Relaxed crystal structures

Ac2Ge2O7 (P-1), relaxed in r2SCAN:
{"group": "P-1", "cell": {"a": 7.195, "b": 7.264, "c": 13.075, "alpha": 93.78, "beta": 89.8, "gamma": 90.22}, "sites": [["Ac", "2i", 0.0468, 0.331, 0.121], ["Ac", "2i", 0.1222, 0.0818, 0.3643], ["Ac", "2i", 0.344, 0.8234, 0.1037], ["Ac", "2i", 0.3571, 0.2594, 0.6289], ["Ge", "2i", 0.1539, 0.62, 0.3908], ["Ge", "2i", 0.1487, 0.1516, 0.8839], ["Ge", "2i", 0.3714, 0.7445, 0.5966], ["Ge", "2i", 0.4918, 0.6818, 0.8245], ["O", "2i", 0.0108, 0.6684, 0.0773], ["O", "2i", -0.0029, 0.9966, 0.8169], ["O", "2i", 0.0258, 0.2328, 0.5636], ["O", "2i", 0.0779, 0.4207, 0.3235], ["O", "2i", 0.2242, 0.9285, 0.6145], ["O", "2i", 0.2436, 0.0989, 0.0015], ["O", "2i", 0.2971, 0.7684, 0.3224], ["O", "2i", 0.2961, 0.5703, 0.5005], ["O", "2i", 0.3077, 0.7265, 0.9082], ["O", "2i", 0.3342, 0.222, 0.8104], ["O", "2i", 0.3597, 0.485, 0.1329], ["O", "2i", 0.3675, 0.1351, 0.2109], ["O", "2i", 0.3883, 0.6003, 0.7011], ["O", "2i", 0.4188, 0.1724, 0.4458]]}

Ac2Si2O7 (Pnma), relaxed in r2SCAN:
{"group": "Pnma", "cell": {"a": 9.051, "b": 5.455, "c": 13.557}, "sites": [["Ac", "4c", 0.1192, 0.25, 0.0873], ["Ac", "4c", 0.1791, 0.25, 0.7632], ["Si", "4c", 0.024, 0.25, 0.3177], ["Si", "4c", 0.2655, 0.25, 0.4656], ["O", "4c", 0.0949, 0.25, 0.4285], ["O", "4c", 0.2757, 0.25, 0.5848], ["O", "4c", 0.3462, 0.25, 0.1785], ["O", "8d", 0.0742, 0.0082, 0.2559], ["O", "8d", 0.144, 0.5109, 0.9249]]}

Ac2Ge2O7 (P21/c), relaxed in r2SCAN:
{"group": "P2_1/n", "cell": {"a": 5.7, "b": 9.152, "c": 13.783, "beta": 89.61}, "sites": [["Ac", "4e", 0.2588, 0.1058, 0.0898], ["Ac", "4e", 0.2455, 0.694, 0.73], ["Ge", "4e", 0.2653, 0.0045, 0.3211], ["Ge", "4e", 0.2357, 0.2515, 0.4745], ["O", "4e", 0.2353, 0.067, 0.4411], ["O", "4e", 0.1741, 0.2689, 0.5972], ["O", "4e", 0.3432, 0.8213, 0.3219], ["O", "4e", 0.0107, 0.0337, 0.2526], ["O", "4e", 0.4979, 0.0827, 0.2562], ["O", "4e", 0.4913, 0.3467, 0.4401], ["O", "4e", 0.0061, 0.3555, 0.4215]]}

Ac2Ge2O7 (P21/c), relaxed in r2SCAN:
{"group": "P2_1/c", "cell": {"a": 7.072, "b": 7.107, "c": 13.666, "beta": 108.49}, "sites": [["Ac", "4e", 0.4645, 0.1011, 0.1396], ["Ac", "4e", 0.868, 0.6861, 0.1581], ["Ge", "4e", 0.8951, 0.1749, 0.0857], ["Ge", "4e", 0.2995, 0.5703, 0.1044], ["O", "4e", 0.1183, 0.0723, 0.1581], ["O", "4e", 0.7175, -0.0076, 0.0486], ["O", "4e", 0.8051, 0.3269, 0.1608], ["O", "4e", 0.0937, 0.7109, 0.0285], ["O", "4e", 0.2147, 0.4966, 0.2059], ["O", "4e", 0.5027, 0.7192, 0.1638], ["O", "4e", 0.3399, 0.3852, 0.032]]}

Ac2Ge2O7 (P212121), relaxed in r2SCAN:
{"group": "P2_12_12_1", "cell": {"a": 9.121, "b": 5.671, "c": 13.799}, "sites": [["Ac", "4a", 0.1061, 0.2599, 0.8393], ["Ac", "4a", 0.6953, 0.261, 0.4801], ["Ge", "4a", 0.006, 0.262, 0.0706], ["Ge", "4a", 0.2522, 0.2641, 0.2238], ["O", "4a", 0.0667, 0.2586, 0.1917], ["O", "4a", 0.2726, 0.3085, 0.3473], ["O", "4a", 0.8199, 0.3236, 0.0681], ["O", "4a", 0.0438, 0.0005, 0.0084], ["O", "4a", 0.0755, 0.4973, 0.0021], ["O", "4a", 0.3551, 0.4991, 0.1741], ["O", "4a", 0.3483, 0.0101, 0.1854]]}

La2Si2O7 (Pnma), relaxed in r2SCAN:
{"group": "Pnma", "cell": {"a": 14.447, "b": 8.719, "c": 5.128}, "sites": [["La", "8d", 0.126, 0.504, 0.3361], ["Si", "4c", 0.3242, 0.25, 0.3685], ["Si", "4c", 0.5339, 0.25, 0.6206], ["O", "8d", 0.273, 0.0951, 0.4644], ["O", "4c", 0.3487, 0.25, 0.0628], ["O", "4c", 0.4206, 0.25, 0.5479], ["O", "8d", 0.5439, 0.0919, 0.7836], ["O", "4c", 0.594, 0.25, 0.355]]}

La2Si2O7 (P21/c), relaxed in r2SCAN:
{"group": "P2_1/n", "cell": {"a": 5.444, "b": 8.794, "c": 13.187, "beta": 89.6}, "sites": [["La", "4e", 0.2569, 0.1097, 0.0891], ["La", "4e", 0.2472, 0.689, 0.7327], ["Si", "4e", 0.2683, 0.0094, 0.3204], ["Si", "4e", 0.2334, 0.2569, 0.472], ["O", "4e", 0.2353, 0.0821, 0.433], ["O", "4e", 0.1797, 0.2659, 0.5922], ["O", "4e", 0.3391, 0.8317, 0.3265], ["O", "4e", 0.0201, 0.0349, 0.2537], ["O", "4e", 0.4956, 0.0856, 0.2583], ["O", "4e", 0.4844, 0.347, 0.4403], ["O", "4e", 0.0085, 0.3555, 0.4208]]}

Pm2Si2O7 (P21/c), relaxed in r2SCAN:
{"group": "P2_1/n", "cell": {"a": 5.401, "b": 8.6, "c": 12.925, "beta": 90.5}, "sites": [["Pm", "4e", 0.2586, 0.1026, 0.0896], ["Pm", "4e", 0.2527, 0.6913, 0.7321], ["Si", "4e", 0.2797, -0.0017, 0.3207], ["Si", "4e", 0.2182, 0.2502, 0.476], ["O", "4e", 0.2269, 0.0733, 0.4334], ["O", "4e", 0.1389, 0.2524, 0.5955], ["O", "4e", 0.3733, 0.8208, 0.3284], ["O", "4e", 0.0336, 0.0152, 0.2469], ["O", "4e", 0.5036, 0.085, 0.2608], ["O", "4e", 0.4726, 0.3447, 0.4519], ["O", "4e", -0.0011, 0.3559, 0.4196]]}

Nd2Si2O7 (P21/c), relaxed in r2SCAN:
{"group": "P2_1/n", "cell": {"a": 5.414, "b": 8.66, "c": 12.992, "beta": 90.07}, "sites": [["Nd", "4e", 0.2589, 0.1044, 0.0895], ["Nd", "4e", 0.2513, 0.6906, 0.7317], ["Si", "4e", 0.2762, 0.0015, 0.3207], ["Si", "4e", 0.2235, 0.2523, 0.4747], ["O", "4e", 0.229, 0.0757, 0.4337], ["O", "4e", 0.1512, 0.2576, 0.5947], ["O", "4e", 0.3644, 0.8242, 0.3278], ["O", "4e", 0.0291, 0.0207, 0.2493], ["O", "4e", 0.5004, 0.0856, 0.26], ["O", "4e", 0.4774, 0.3451, 0.4478], ["O", "4e", 0.0027, 0.3558, 0.4199]]}

Ac2Si2O7 (P21/c), relaxed in r2SCAN:
{"group": "P2_1/c", "cell": {"a": 6.987, "b": 6.958, "c": 13.57, "beta": 110.49}, "sites": [["Ac", "4e", 0.4632, 0.107, 0.141], ["Ac", "4e", 0.8716, 0.6791, 0.1561], ["Si", "4e", 0.8906, 0.1689, 0.0864], ["Si", "4e", 0.2994, 0.5812, 0.1006], ["O", "4e", 0.1091, 0.0763, 0.1539], ["O", "4e", 0.7225, -0.0049, 0.051], ["O", "4e", 0.8164, 0.3129, 0.1602], ["O", "4e", 0.1111, 0.7171, 0.0213], ["O", "4e", 0.2209, 0.51, 0.1942], ["O", "4e", 0.499, 0.7169, 0.1577], ["O", "4e", 0.338, 0.4022, 0.0352]]}
